Relaxed surfaces of InHf4N3 (P63/mmc)

Miller indices refer to the conventional cell with roughly a = 3.2 Å, c = 25.4 Å. A slab's termination, or an adsorbate's site, needn't be the most stable one. Unless it was free, the lattice is the bulk crystal's, which may come from another functional.

A (0001) slab (8 Hf, 2 In and 6 N atoms), relaxed in r2SCAN with the first 9 atoms held:
16
Lattice="3.2068 0 0 -1.6034 2.7771 0 0 0 37.9274" pbc="T T F"
Hf 1.603 0.926 12.493
N 0 0 13.848
Hf 0 1.851 15.203
N 1.603 0.926 16.436
Hf 0 0 17.732
In 0 1.851 20.196
Hf 0 0 22.66
N 1.603 0.926 23.956
Hf 0 1.851 25.188
In 1.603 0.926 7.436
Hf 0 0 9.96
N 0 1.851 11.264
N 0 0 26.531
Hf 1.603 0.926 27.899
N 0 1.851 29.113
Hf 0 0 30.42

A (10-10) slab (32 Hf, 8 In and 24 N atoms), relaxed in r2SCAN with the first 40 atoms held:
64
Lattice="3.2068 0 0 0 25.3916 0 0 0 30.7371" pbc="T T F"
Hf 1.603 1.355 12.129
Hf 1.603 11.341 12.129
N 1.603 15.284 12.129
N 1.603 22.804 12.129
N 0 2.588 13.054
N 0 10.108 13.054
Hf 0 14.051 13.054
In 0 19.044 13.054
Hf 0 24.036 13.054
N 1.603 0 13.98
Hf 1.603 3.884 13.98
Hf 1.603 8.812 13.98
N 1.603 12.696 13.98
Hf 1.603 16.58 13.98
Hf 1.603 21.508 13.98
Hf 0 1.355 14.906
In 0 6.348 14.906
Hf 0 11.341 14.906
N 0 15.284 14.906
N 0 22.804 14.906
N 1.603 2.588 15.831
N 1.603 10.108 15.831
Hf 1.603 14.051 15.831
In 1.603 19.044 15.831
Hf 1.603 24.036 15.831
N 0 0 16.757
Hf 0 3.884 16.757
Hf 0 8.812 16.757
N 0 12.696 16.757
Hf 0 16.58 16.757
Hf 0 21.508 16.757
Hf 1.603 1.355 17.683
In 1.603 6.348 17.683
Hf 1.603 11.341 17.683
N 1.603 15.284 17.683
N 1.603 22.804 17.683
N 0 2.588 18.609
N 0 10.108 18.609
Hf 0 14.051 18.609
Hf 0 24.036 18.609
In 0 19.044 7.574
Hf 1.603 16.51 8.591
Hf 1.603 21.578 8.591
N 0 15.183 9.3
N 0 22.905 9.3
In 1.603 19.044 10.283
Hf 1.603 14.045 10.366
Hf 1.603 24.043 10.366
N 0 0.073 11.195
N 0 12.623 11.195
Hf 0 16.588 11.213
Hf 0 21.499 11.213
Hf 1.603 3.892 19.524
Hf 1.603 8.803 19.524
N 1.603 12.768 19.542
N 1.603 25.319 19.542
Hf 0 1.349 20.371
Hf 0 11.347 20.371
In 0 6.348 20.454
N 1.603 2.487 21.437
N 1.603 10.209 21.437
Hf 0 3.814 22.146
Hf 0 8.882 22.146
In 1.603 6.348 23.163

A (10-11) slab (32 Hf, 8 In and 24 N atoms), relaxed in r2SCAN with the first 41 atoms held:
64
Lattice="3.2068 0 0 1.6034 25.543 0 0 0 30.836" pbc="T T F"
N 3.207 24.637 11.871
N 3.207 9.243 12.05
Hf 3.207 13.163 12.479
N 1.603 21.964 12.51
Hf 1.603 7.854 12.829
Hf 3.207 0.341 12.939
In 3.207 18.126 13.021
N 1.603 11.715 13.251
In 3.207 5.304 13.481
Hf 3.207 23.089 13.564
Hf 1.603 15.575 13.674
N 1.603 1.465 13.993
Hf 3.207 10.267 14.024
Hf 1.603 20.475 14.209
N 3.207 14.186 14.453
N 1.603 24.335 14.632
N 1.603 8.941 14.81
Hf 3.207 2.653 15.054
Hf 1.603 12.861 15.239
N 3.207 21.662 15.271
Hf 3.207 7.552 15.59
Hf 1.603 0.039 15.699
In 1.603 17.824 15.782
N 3.207 11.413 16.012
In 1.603 5.002 16.242
Hf 1.603 22.787 16.325
Hf 3.207 15.273 16.434
N 3.207 1.163 16.754
Hf 1.603 9.965 16.785
Hf 3.207 20.173 16.97
N 1.603 13.884 17.214
N 3.207 24.033 17.392
N 3.207 8.639 17.571
Hf 1.603 2.351 17.815
Hf 3.207 12.559 18
N 1.603 21.36 18.031
Hf 1.603 7.25 18.35
Hf 1.603 25.28 18.46
N 1.603 11.111 18.773
In 3.207 4.7 19.003
Hf 3.207 22.485 19.085
In 3.207 18.706 7.565
Hf 1.603 16.087 8.306
N 3.207 14.69 8.865
Hf 1.603 21.105 8.853
N 3.207 22.345 9.698
Hf 1.603 13.454 9.802
In 1.603 18.417 10.263
N 3.207 11.963 10.503
Hf 3.207 15.884 10.925
Hf 1.603 23.356 10.883
Hf 1.603 10.65 11.395
Hf 3.207 20.752 11.458
N 1.603 14.479 11.687
N 1.603 0.855 19.515
Hf 3.207 9.657 19.463
N 1.603 23.642 20.145
N 1.603 8.425 20.399
Hf 3.207 2.077 20.608
Hf 3.207 7.04 20.967
Hf 3.207 24.956 21.107
In 1.603 4.543 21.877
N 3.207 0.407 22.292
Hf 1.603 1.602 23.112

A (10-12) slab (32 Hf, 8 In and 24 N atoms), relaxed in r2SCAN with the first 38 atoms held:
64
Lattice="3.2068 0 0 0 25.9919 0 0 0 30.2247" pbc="T T F"
Hf 0 15.01 11.873
Hf 0 25.338 12.237
N 0 8.292 12.299
N 1.603 13.546 12.5
Hf 1.603 22.492 12.562
Hf 1.603 6.828 12.926
Hf 0 19.824 12.926
Hf 0 12.144 13.141
In 0 4.223 13.304
N 1.603 0.352 13.405
N 1.603 10.622 13.756
N 0 23.618 13.756
N 1.603 20.892 14.107
In 0 17.021 14.208
Hf 0 9.1 14.371
Hf 0 1.42 14.586
Hf 1.603 14.416 14.586
Hf 1.603 24.744 14.95
N 1.603 7.699 15.012
N 0 12.952 15.213
Hf 0 21.899 15.275
Hf 0 6.235 15.639
Hf 1.603 19.231 15.639
Hf 1.603 11.55 15.854
In 1.603 3.63 16.017
N 0 25.75 16.118
N 0 10.029 16.469
N 1.603 23.025 16.469
N 0 20.299 16.82
In 1.603 16.428 16.921
Hf 1.603 8.507 17.084
Hf 1.603 0.827 17.299
Hf 0 13.823 17.299
N 0 7.105 17.725
Hf 0 24.151 17.663
N 1.603 12.359 17.926
Hf 1.603 21.305 17.988
Hf 1.603 5.641 18.352
Hf 0 21.144 7.734
In 0 18.073 8.621
N 1.603 22.245 8.673
Hf 1.603 15.473 9.286
N 0 14.032 9.711
Hf 0 23.107 9.963
Hf 1.603 20.406 10.17
Hf 1.603 12.714 10.517
N 0 11.156 11.054
N 1.603 24.317 11.053
In 1.603 17.638 11.426
N 0 21.502 11.391
Hf 1.603 9.761 11.804
Hf 0 10.89 18.42
In 0 3.013 18.799
N 1.603 25.141 18.833
N 1.603 9.495 19.171
N 0 22.326 19.172
Hf 0 7.937 19.708
Hf 0 0.245 20.055
Hf 1.603 23.536 20.261
N 1.603 6.619 20.514
Hf 0 5.178 20.939
In 1.603 2.578 21.604
N 0 24.398 21.552
Hf 1.603 25.499 22.491
